Relaxed structures from a DFT study of interstitial H near the interface of amorphous HfO2 on amorphous InGa3Zn2O8

They can include metastable forms and reference structures, such as a clean host or a free molecule. Learned potentials proposed many of the starting structures, and made any amorphous part.

A periodic cell (Ga30HHf40In10O160Zn20, charge +1), relaxed in r2SCAN:
261
Lattice="11 0 0 0 11 0 0 0 25.96" pbc="T T T"
O 6.253 8.436 0.012
Ga 0.843 4.843 0.199
O 0.635 1.343 0.39
Ga 1.792 9.373 0.563
O 4.496 5.745 0.74
O 4.268 10.993 0.667
O 10.264 5.838 0.94
O 0.467 8.11 0.855
O 3.421 8.464 0.921
Zn 4.774 1.888 1.002
In 9.745 2.439 1.104
O 7.707 9.974 1.318
Zn 7.293 0.863 1.726
O 1.818 5.525 1.672
O 7.165 5.862 1.704
Zn 7.068 7.977 1.78
In 9.796 9.804 1.829
O 1.05 10.387 1.953
Ga 1.409 1.304 2.146
O 6.227 2.619 2.141
Zn 5.711 4.572 2.099
Ga 4.491 9.777 2.101
O 3.161 2.037 2.187
Ga 0.498 6.786 2.273
O 9.007 7.779 2.337
O 0.589 3.048 2.382
O 9.341 0.86 2.471
O 8.889 3.73 2.547
Ga 8.88 5.617 2.534
In 3.455 6.768 2.482
Zn 2.626 3.85 2.705
O 5.222 8.079 2.857
O 5.768 0.057 2.979
O 1.702 7.863 3.16
O 4.237 4.9 3.379
O 3.345 10.168 3.495
Zn 7.561 2.865 3.633
O 10.578 5.807 3.557
Zn 4.056 1.013 3.715
Ga 1.504 9.668 3.743
Ga 0.159 4.081 3.891
O 10.306 9.639 3.983
O 1.171 0.768 4.075
O 8.162 6.049 4.29
In 10.083 0.796 4.508
In 9.053 7.949 4.494
Ga 6.741 10.648 4.466
O 1.892 4.283 4.566
Ga 5.445 7.878 4.714
O 7.095 8.883 4.691
O 8.016 0.974 4.931
O 3.465 6.896 4.873
O 10.228 2.973 5.028
O 6.597 3.554 5.097
Ga 3.467 5.046 5.173
O 3.679 1.986 5.267
Ga 7.206 5.185 5.553
O 1.619 9.323 5.603
O 5.882 6.428 5.72
O 5.863 0.24 5.973
In 1.906 1.248 6.024
Ga 2.753 8.021 6.126
Zn 5.062 2.897 6.176
O 4.57 8.685 6.343
O 9.732 7.901 6.456
O 10.813 0.328 6.556
Zn 0.008 9.319 6.684
Ga 7.45 1.105 6.762
Ga 10.438 3.4 6.8
O 4.075 4.525 6.849
Ga 4.739 10.374 7.111
O 1.052 2.659 7.313
O 10.529 5.148 7.292
O 7.931 5.187 7.274
O 3.035 0.021 7.398
Zn 5.652 7.226 7.417
O 6.31 2.318 7.573
O 9.086 2.313 7.566
Ga 9.118 6.611 7.617
O 2.038 7.42 7.71
O 8.311 10.754 7.78
Ga 9.925 0.631 8.204
O 7.404 7.639 8.231
Zn 0.933 5.871 8.269
O 5.777 10.395 8.614
In 7.69 3.601 8.67
O 0.392 9.82 8.66
Ga 4.206 4.657 8.783
Ga 7.446 9.414 8.848
O 4.55 6.645 8.891
Ga 2.197 10.334 8.896
Zn 1.767 2.657 9.019
O 3.77 2.857 9.147
Zn 5.466 1.52 9.172
O 10.202 6.902 9.208
Ga 2.853 7.382 9.445
O 6.013 4.609 9.603
O 2.37 5.454 9.597
O 3.461 9.171 9.566
O 1.953 0.772 9.973
O 9.912 1.009 10.04
Ga 10.72 8.685 10.007
O 7.177 2.043 10.078
O 8.946 9.335 10.13
In 6.334 6.632 10.185
O 8.868 4.159 10.443
O 6.422 8.819 10.48
O 1.341 7.83 10.597
Ga 9.561 5.871 10.673
Ga 4.866 9.88 10.665
O 4.852 0.7 10.787
O 1.13 3.14 10.76
Ga 8.301 0.917 10.997
Zn 0.489 0.45 11.136
In 3.325 1.992 11.195
O 8.155 6.856 11.194
Ga 1.851 4.801 11.408
Zn 7.213 3.463 11.535
O 3.551 4.021 11.686
O 10.98 5.327 11.691
Ga 7.947 8.802 11.679
O 5.088 6.669 11.871
O 0.102 9.605 11.85
In 10.261 3.14 11.996
O 7.658 10.678 12.193
O 4.5 9.357 12.38
O 8.351 2.09 12.49
Ga 4.751 5.046 12.526
Ga 1.153 8.043 12.487
O 10.992 1.297 12.825
O 2.119 6.33 12.822
O 2.837 0.955 12.936
O 6.256 4.112 12.99
Zn 5.684 8.052 13.17
O 1.309 3.744 13.319
O 10.603 7.415 13.414
O 7.584 8.257 13.379
Zn 10.391 10.396 13.451
Zn 3.459 10.227 13.626
O 9.722 4.181 13.814
Hf 0.25 5.519 13.864
Hf 7.405 0.797 14.052
Hf 1.57 1.967 14.073
O 2.119 8.615 14.069
O 4.31 5.224 14.38
Zn 8.936 7.47 14.498
O 5.719 2.014 14.703
Hf 3.182 6.901 14.697
O 8.919 10.671 14.683
Hf 5.754 4.007 15.05
O 4.934 7.92 14.965
O 0.535 10.773 15.05
O 8.457 2.131 15.31
O 6.133 10.602 15.284
O 1.669 5.653 15.358
O 3.033 2.444 15.511
O 3.316 10.57 15.532
O 7.341 5.05 15.609
O 10.086 5.933 15.625
O 0.406 2.2 15.732
Hf 9.146 4.071 15.807
Hf 9.939 0.848 16.041
Hf 4.605 0.985 16.103
O 7.975 7.882 16.125
Hf 1.584 9.442 16.136
Hf 6.187 8.815 16.375
O 2.716 7.644 16.602
O 0.018 8.091 16.715
Hf 1.837 2.962 17.145
O 5.432 3.929 17.059
O 10.967 4.097 17.077
Hf 0.693 6.179 17.07
O 10.089 10.365 17.434
O 5.966 1.19 17.611
O 5.496 7.17 17.558
O 8.44 4.252 17.733
Hf 9.155 8.455 17.728
O 9.567 1.839 17.827
Hf 6.849 5.589 17.823
O 3.505 1.87 17.908
O 7.5 9.628 17.931
O 4.946 9.692 17.917
O 2.163 10.057 17.896
O 2.19 4.802 18.003
Hf 3.683 8.03 18.433
O 1.047 1.638 18.51
O 8.251 6.825 18.683
Hf 5.314 2.808 18.824
Hf 10.038 3.644 18.905
O 10.752 5.767 18.915
O 1.664 7.5 19.006
Hf 10.298 0.433 19.121
Hf 6.289 10.806 19.118
Hf 2.723 0.449 19.327
O 6.152 4.711 19.474
O 10.12 8.487 19.551
O 3.836 6.392 19.651
O 6.98 2.083 19.838
Hf 1.769 5.594 19.913
O 4.651 0.904 19.971
O 3.316 9.386 20.084
O 8.389 10.959 20.1
O 0.857 10.751 20.223
H 8.12 0.9 20.267
O 0.752 3.854 20.276
O 8.89 4.524 20.314
O 9.929 2.019 20.395
O 4.24 3.425 20.462
Hf 9.452 6.509 20.463
Hf 0.969 8.739 20.531
O 6.176 9.757 20.923
O 2.383 1.614 21.105
Hf 4.697 5.333 21.22
Hf 7.526 3.366 21.297
O 0.389 6.78 21.279
O 8.043 7.696 21.33
Hf 0.572 2.264 21.53
O 2.634 5.585 21.745
Hf 8.094 9.621 21.847
Hf 4.373 9.053 21.884
O 10.248 9.466 21.943
Hf 4.197 2.023 22.043
O 6.584 4.96 22.04
O 5.27 7.202 22.014
O 2.287 8.431 22.147
O 6.206 2.171 22.517
O 9.103 5.75 22.518
O 4.24 10.974 22.528
O 8.69 2.828 22.869
O 4.207 3.987 22.929
Hf 7.218 6.71 22.99
O 0.486 3.474 23.107
Hf 1.621 6.76 23.097
O 0.43 0.935 23.229
O 7.159 8.76 23.47
O 8.664 10.782 23.487
Hf 9.675 4.345 23.828
Hf 10.665 10.153 23.752
O 3.163 1.716 24.02
O 0.335 8.207 23.975
O 4.254 8.927 24.025
Hf 7.091 2.218 24.409
O 3.089 6.368 24.414
O 0.287 5.787 24.506
O 5.778 5.988 24.483
Hf 3.918 10.861 24.573
O 6.062 0.33 24.697
Hf 1.267 2.176 24.676
Hf 4.129 4.496 24.824
O 8.409 6.714 24.779
O 8.023 3.969 24.998
O 1.904 10.306 24.955
Hf 7.495 9.986 25.168
O 5.421 3.014 25.41
Hf 10.177 7.361 25.4
Hf 4.613 7.47 25.387
O 10.656 3.488 25.511
O 2.313 3.825 25.481
O 9.6 9.438 25.492
Zn 7.211 5.498 25.809
O 8.205 1.304 25.879

A periodic cell (Ga30HHf40In10O160Zn20, charge +1), relaxed in r2SCAN:
261
Lattice="11 0 0 0 11 0 0 0 25.96" pbc="T T T"
O 6.236 8.493 0.009
Ga 0.857 4.845 0.172
O 0.663 1.35 0.385
Ga 1.781 9.393 0.552
O 4.511 5.763 0.73
O 4.241 10.991 0.653
O 10.296 5.878 0.908
O 0.317 8.251 0.893
O 3.392 8.463 0.881
Zn 4.779 1.872 1.026
In 9.77 2.434 1.101
O 7.808 9.943 1.27
O 1.819 5.555 1.635
Zn 7.339 0.841 1.715
O 7.171 5.861 1.699
Zn 7.074 7.971 1.771
In 9.845 9.77 1.864
O 1.111 10.418 1.963
Ga 1.433 1.321 2.147
O 6.25 2.616 2.128
Zn 5.713 4.568 2.072
Ga 4.496 9.775 2.078
O 3.181 2.046 2.203
Ga 0.486 6.803 2.25
O 0.611 3.06 2.376
O 8.985 7.751 2.379
O 9.364 0.85 2.456
O 8.903 3.739 2.529
In 3.461 6.769 2.456
Ga 8.874 5.631 2.557
Zn 2.636 3.863 2.702
O 5.226 8.081 2.827
O 5.811 0.042 2.929
O 1.711 7.884 3.102
O 4.246 4.909 3.363
O 10.59 5.81 3.536
O 3.392 10.161 3.509
Zn 7.569 2.879 3.62
Zn 4.076 1.009 3.725
Ga 1.543 9.68 3.743
Ga 0.172 4.09 3.889
O 10.312 9.638 3.989
O 1.188 0.772 4.08
O 8.184 6.029 4.319
In 10.098 0.797 4.511
In 9.042 7.949 4.519
Ga 6.749 10.648 4.451
O 1.905 4.308 4.553
Ga 5.429 7.878 4.698
O 7.083 8.88 4.678
O 3.467 6.913 4.848
O 8.027 0.968 4.918
O 10.242 2.977 5.019
O 6.601 3.548 5.09
Ga 3.486 5.06 5.163
O 3.684 1.998 5.261
Ga 7.2 5.178 5.565
O 1.623 9.309 5.588
O 5.876 6.427 5.703
O 5.859 0.25 5.943
In 1.914 1.264 6.031
Ga 2.764 8.021 6.129
Zn 5.066 2.901 6.181
O 4.576 8.687 6.334
O 9.738 7.91 6.466
O 10.829 0.335 6.553
Zn 0.024 9.322 6.688
Ga 7.455 1.106 6.75
Ga 10.439 3.409 6.796
O 4.084 4.535 6.838
Ga 4.747 10.379 7.097
O 1.059 2.679 7.308
O 7.929 5.189 7.281
O 10.531 5.158 7.279
O 3.039 0.017 7.384
Zn 5.662 7.228 7.406
O 6.319 2.317 7.566
O 9.091 2.317 7.556
Ga 9.12 6.614 7.623
O 2.042 7.422 7.704
O 8.323 10.754 7.759
Ga 9.93 0.635 8.201
O 7.409 7.646 8.218
Zn 0.93 5.875 8.274
O 5.793 10.407 8.589
In 7.695 3.6 8.675
O 0.403 9.821 8.653
Ga 4.211 4.662 8.781
Ga 7.453 9.421 8.84
O 4.555 6.651 8.88
Ga 2.207 10.339 8.893
Zn 1.77 2.667 9.018
O 3.775 2.861 9.132
Zn 5.474 1.519 9.167
O 10.21 6.902 9.207
Ga 2.859 7.387 9.442
O 6.015 4.615 9.592
O 2.375 5.46 9.59
O 3.474 9.175 9.558
O 1.955 0.78 9.962
O 9.921 1.012 10.032
Ga 10.726 8.694 10.007
O 7.183 2.041 10.078
O 8.95 9.339 10.116
In 6.336 6.64 10.179
O 8.875 4.16 10.439
O 6.43 8.833 10.47
O 1.35 7.84 10.591
Ga 9.567 5.872 10.675
Ga 4.869 9.879 10.673
O 4.848 0.7 10.773
O 1.145 3.145 10.761
Ga 8.315 0.923 11
Zn 0.5 0.453 11.139
In 3.327 2 11.191
O 8.16 6.863 11.178
Ga 1.86 4.811 11.409
Zn 7.228 3.467 11.539
O 3.561 4.029 11.672
O 10.987 5.326 11.686
Ga 7.958 8.806 11.675
O 0.096 9.607 11.843
O 5.094 6.685 11.862
In 10.279 3.142 12.006
O 7.692 10.679 12.2
O 4.514 9.361 12.384
O 8.362 2.098 12.49
Ga 4.755 5.061 12.515
Ga 1.153 8.047 12.484
O -0.001 1.296 12.824
O 2.123 6.331 12.81
O 2.836 0.951 12.921
O 6.258 4.125 12.978
Zn 5.702 8.058 13.181
O 1.312 3.737 13.327
O 10.605 7.416 13.404
O 7.603 8.251 13.374
Zn 10.381 10.403 13.452
Zn 3.465 10.228 13.626
O 9.728 4.188 13.81
Hf 0.261 5.524 13.862
Hf 7.426 0.81 14.066
Hf 1.587 1.959 14.085
O 2.12 8.621 14.056
O 4.31 5.238 14.363
Zn 8.941 7.471 14.514
O 5.741 2.023 14.702
Hf 3.195 6.922 14.693
O 8.926 10.671 14.713
Hf 5.747 4.014 15.037
O 4.937 7.939 14.965
O 0.53 10.766 15.042
O 8.486 2.134 15.321
O 6.134 10.614 15.258
O 1.678 5.672 15.353
O 3.059 2.446 15.498
O 3.306 10.58 15.524
O 7.341 5.057 15.597
O 10.091 5.946 15.614
O 0.437 2.169 15.757
Hf 9.145 4.084 15.8
Hf 9.957 0.839 16.078
Hf 4.622 0.975 16.103
O 7.976 7.879 16.145
Hf 1.581 9.452 16.138
Hf 6.189 8.859 16.399
O 2.722 7.665 16.593
O 0.013 8.099 16.711
O 5.424 3.958 17.035
O 10.98 4.104 17.05
Hf 1.85 2.97 17.145
Hf 0.703 6.195 17.062
O 10.133 10.374 17.478
O 5.983 1.22 17.599
O 5.504 7.193 17.55
O 8.458 4.267 17.728
Hf 9.155 8.482 17.728
Hf 6.866 5.623 17.791
O 9.548 1.835 17.858
O 3.518 1.862 17.891
O 4.957 9.731 17.894
O 7.511 9.688 17.887
O 2.166 10.07 17.896
O 2.212 4.812 18.001
Hf 3.712 8.084 18.41
O 1.063 1.744 18.564
O 8.27 6.833 18.671
Hf 5.299 2.842 18.789
Hf 10.07 3.64 18.886
O 10.775 5.756 18.902
O 1.68 7.503 18.983
Hf 10.131 0.425 19.213
Hf 6.436 10.941 19.179
Hf 2.711 0.473 19.306
O 6.115 4.763 19.431
O 10.135 8.439 19.563
O 3.874 6.461 19.666
O 6.941 2.102 19.796
Hf 1.818 5.608 19.896
O 4.665 0.926 19.981
O 3.294 9.417 20.081
O 8.406 10.812 20.081
O 0.799 10.77 20.2
O 0.767 3.888 20.301
O 8.899 4.514 20.3
O 9.892 2.07 20.444
O 4.219 3.442 20.433
Hf 9.49 6.485 20.434
Hf 0.99 8.751 20.495
O 6.177 9.723 20.886
O 2.405 1.58 21.12
Hf 4.778 5.329 21.163
Hf 7.616 3.258 21.274
O 0.429 6.763 21.265
O 8.038 7.639 21.283
Hf 0.603 2.273 21.489
O 2.701 5.568 21.725
Hf 8.138 9.572 21.692
Hf 4.394 9.044 21.841
Hf 4.236 2.009 21.984
O 6.667 4.909 21.999
O 5.324 7.191 22.026
O 10.308 9.392 21.987
O 2.304 8.417 22.126
O 6.246 2.15 22.524
O 9.145 5.737 22.532
O 4.272 10.958 22.509
O 8.74 2.712 22.91
O 4.27 3.967 22.912
Hf 1.66 6.724 23.047
Hf 7.247 6.691 22.965
H 8.882 0.907 23.065
O 0.52 3.461 23.094
O 0.422 0.944 23.214
O 8.698 10.974 23.314
O 7.291 8.813 23.439
Hf 10.855 10.081 23.747
Hf 9.71 4.306 23.804
O 3.183 1.7 24.006
O 0.497 8.172 24.043
O 4.269 8.92 23.999
Hf 7.027 2.263 24.448
O 3.111 6.354 24.402
O 0.286 5.765 24.469
O 5.802 5.998 24.475
Hf 3.948 10.857 24.541
O 6.061 0.332 24.698
Hf 1.292 2.164 24.654
Hf 4.13 4.504 24.783
O 8.403 6.761 24.782
O 1.878 10.307 24.915
O 8.02 3.999 24.953
Hf 7.497 9.977 25.15
Hf 10.191 7.348 25.349
O 9.583 9.449 25.257
O 5.4 3.029 25.448
Hf 4.617 7.467 25.364
O 10.663 3.488 25.507
O 2.322 3.827 25.453
Zn 7.235 5.518 25.802
O 8.201 1.309 25.851

A periodic cell (Ga30HHf40In10O160Zn20, charge +1), relaxed in r2SCAN:
261
Lattice="11 0 0 0 11 0 0 0 25.96" pbc="T T T"
O 6.249 8.452 0.002
Ga 0.83 4.842 0.214
O 0.636 1.364 0.392
Ga 1.779 9.395 0.557
O 4.231 0.003 0.663
O 4.484 5.762 0.731
O 10.265 5.856 0.932
O 0.419 8.161 0.878
O 3.403 8.476 0.904
Zn 4.748 1.882 1.042
In 9.746 2.441 1.112
O 7.718 9.995 1.275
Zn 7.29 0.87 1.71
O 1.81 5.543 1.667
O 7.168 5.854 1.657
Zn 7.057 7.985 1.762
In 9.792 9.804 1.824
O 1.056 10.409 1.953
O 6.223 2.629 2.133
Zn 5.704 4.585 2.076
Ga 4.48 9.784 2.094
Ga 1.403 1.32 2.154
O 3.15 2.049 2.21
Ga 0.491 6.802 2.273
O 8.978 7.785 2.329
O 0.586 3.072 2.381
O 9.34 0.86 2.465
O 8.879 3.74 2.538
Ga 8.865 5.627 2.525
In 3.452 6.78 2.471
Zn 2.625 3.865 2.718
O 5.221 8.088 2.841
O 5.765 0.063 2.963
O 1.702 7.875 3.149
O 4.239 4.915 3.371
O 3.345 10.17 3.499
Zn 7.549 2.877 3.628
O 10.563 5.824 3.551
Zn 4.047 1.009 3.737
Ga 1.498 9.678 3.74
Ga 0.156 4.101 3.897
O 10.301 9.639 3.97
O 1.164 0.778 4.076
O 8.136 6.056 4.271
In 10.078 0.8 4.508
In 9.04 7.952 4.489
Ga 6.734 10.658 4.458
O 1.889 4.32 4.563
Ga 5.437 7.884 4.706
O 7.086 8.893 4.679
O 8.012 0.981 4.924
O 3.471 6.917 4.86
O 10.227 2.983 5.024
O 6.588 3.559 5.096
Ga 3.475 5.066 5.17
O 3.665 2.001 5.272
Ga 7.2 5.19 5.552
O 1.613 9.329 5.596
O 5.88 6.437 5.717
O 5.854 0.256 5.961
In 1.897 1.247 6.032
Ga 2.756 8.036 6.122
Zn 5.056 2.902 6.185
O 4.572 8.696 6.337
O 9.728 7.904 6.447
O 10.811 0.331 6.55
Zn 0.006 9.319 6.686
Ga 7.45 1.112 6.759
Ga 10.433 3.409 6.799
O 4.075 4.538 6.844
Ga 4.743 10.383 7.109
O 1.044 2.663 7.314
O 7.938 5.187 7.266
O 10.535 5.158 7.279
O 3.035 0.021 7.392
Zn 5.655 7.238 7.415
O 6.312 2.323 7.574
O 9.084 2.318 7.563
Ga 9.119 6.616 7.616
O 2.042 7.428 7.701
O 8.315 10.758 7.769
Ga 9.926 0.638 8.204
O 7.41 7.645 8.224
Zn 0.935 5.879 8.266
O 5.787 10.402 8.604
In 7.691 3.607 8.676
O 0.396 9.822 8.652
Ga 4.209 4.666 8.782
Ga 7.453 9.42 8.845
O 4.554 6.657 8.888
Ga 2.201 10.338 8.895
Zn 1.772 2.665 9.015
O 3.774 2.864 9.136
Zn 5.474 1.527 9.176
O 10.209 6.904 9.203
Ga 2.858 7.391 9.438
O 6.014 4.621 9.591
O 2.377 5.461 9.587
O 3.469 9.178 9.56
O 1.952 0.779 9.964
O 9.92 1.015 10.037
Ga 10.725 8.691 10.005
O 7.182 2.049 10.089
O 8.952 9.34 10.119
In 6.34 6.641 10.183
O 8.874 4.161 10.442
O 6.434 8.831 10.477
O 1.348 7.837 10.589
Ga 9.57 5.872 10.672
Ga 4.872 9.882 10.665
O 4.849 0.702 10.778
O 1.152 3.146 10.763
Ga 8.314 0.926 11.005
Zn 0.498 0.448 11.14
In 3.324 2 11.19
O 8.165 6.863 11.183
Ga 1.866 4.814 11.403
Zn 7.237 3.469 11.555
O 3.565 4.028 11.676
O 10.99 5.324 11.684
Ga 7.963 8.806 11.678
O 0.099 9.604 11.845
O 5.104 6.678 11.871
In 10.287 3.138 12.004
O 7.701 10.679 12.207
O 4.515 9.354 12.376
O 8.369 2.096 12.499
Ga 4.761 5.054 12.521
Ga 1.157 8.044 12.481
O 0.006 1.293 12.827
O 2.126 6.326 12.806
O 2.841 0.946 12.92
O 6.263 4.122 12.998
Zn 5.705 8.06 13.181
O 1.312 3.732 13.331
O 10.61 7.413 13.403
O 7.606 8.254 13.376
Zn 10.389 10.401 13.456
Zn 3.464 10.22 13.614
O 9.728 4.186 13.807
Hf 0.264 5.52 13.858
Hf 7.443 0.799 14.075
Hf 1.597 1.954 14.084
O 2.126 8.612 14.055
O 4.308 5.229 14.368
Zn 8.952 7.479 14.509
O 5.763 2.019 14.711
Hf 3.199 6.917 14.693
O 8.939 10.662 14.726
O 4.946 7.925 14.967
O 0.537 10.754 15.045
Hf 5.736 4.006 15.052
O 8.508 2.125 15.334
O 1.682 5.667 15.349
O 6.144 10.597 15.258
O 3.087 2.453 15.48
O 3.313 10.568 15.513
O 7.333 5.041 15.623
O 10.093 5.941 15.611
O 0.464 2.148 15.767
Hf 9.147 4.082 15.796
Hf 9.973 0.828 16.094
Hf 4.629 0.959 16.086
O 7.989 7.869 16.141
Hf 1.591 9.443 16.137
Hf 6.199 8.834 16.4
O 2.736 7.656 16.598
O 0.023 8.091 16.705
O 10.984 4.095 17.038
Hf 1.867 2.979 17.133
O 5.418 3.97 17.066
Hf 0.701 6.185 17.056
O 10.142 10.36 17.488
O 5.973 1.19 17.59
O 5.524 7.157 17.561
O 8.483 4.252 17.735
Hf 9.163 8.474 17.726
Hf 6.877 5.578 17.815
O 9.558 1.809 17.883
O 3.522 1.851 17.868
O 4.968 9.689 17.903
O 7.519 9.674 17.886
O 2.178 10.08 17.884
O 2.206 4.818 17.999
Hf 3.727 8.056 18.416
O 1.087 1.79 18.572
O 8.264 6.823 18.685
Hf 5.28 2.799 18.78
Hf 10.108 3.617 18.885
O 10.782 5.757 18.899
O 1.697 7.513 18.994
Hf 10.103 0.387 19.244
Hf 6.428 10.906 19.183
Hf 2.707 0.476 19.292
O 6.235 4.649 19.496
O 10.156 8.434 19.542
O 3.879 6.397 19.648
O 6.935 2.068 19.765
Hf 1.806 5.625 19.896
O 4.656 0.916 19.967
O 3.298 9.399 20.084
O 8.38 10.799 20.099
O 0.816 10.775 20.174
O 0.78 3.903 20.308
O 8.936 4.492 20.301
O 4.244 3.439 20.45
Hf 9.482 6.508 20.431
O 9.941 2.041 20.453
Hf 0.993 8.766 20.5
O 6.155 9.744 20.91
O 2.422 1.575 21.122
Hf 7.486 3.372 21.141
Hf 4.709 5.342 21.223
O 0.415 6.788 21.27
O 8.074 7.691 21.326
Hf 0.637 2.291 21.48
O 2.665 5.605 21.745
Hf 8.114 9.643 21.787
Hf 4.389 9.072 21.858
O 10.28 9.467 21.935
Hf 4.229 2.015 22.009
O 6.606 4.952 22.018
O 5.283 7.208 22.014
O 2.284 8.456 22.148
O 6.255 2.194 22.501
O 9.122 5.717 22.482
O 4.273 10.983 22.536
H 9.114 1.79 22.758
O 8.761 2.695 22.838
O 4.222 3.975 22.931
Hf 7.226 6.716 22.959
O 0.489 3.482 23.092
Hf 1.626 6.788 23.068
O 0.375 0.974 23.214
O 8.674 10.839 23.437
O 7.164 8.769 23.462
Hf 10.682 10.153 23.733
Hf 9.745 4.401 23.815
O 3.147 1.713 24.01
O 0.351 8.208 23.99
O 4.238 8.934 24.017
O 3.076 6.375 24.412
Hf 6.97 2.245 24.454
O 0.271 5.789 24.495
O 5.769 6.002 24.47
Hf 3.896 10.862 24.564
O 6.037 0.342 24.711
Hf 1.262 2.175 24.665
O 8.427 6.717 24.745
O 7.982 4.01 24.808
Hf 4.094 4.529 24.81
O 1.865 10.323 24.936
Hf 7.491 9.987 25.123
Hf 10.172 7.38 25.395
Hf 4.614 7.485 25.372
O 9.582 9.449 25.441
O 5.369 3.034 25.451
O 10.632 3.502 25.514
O 2.289 3.836 25.468
Zn 7.221 5.496 25.764
O 8.181 1.383 25.871
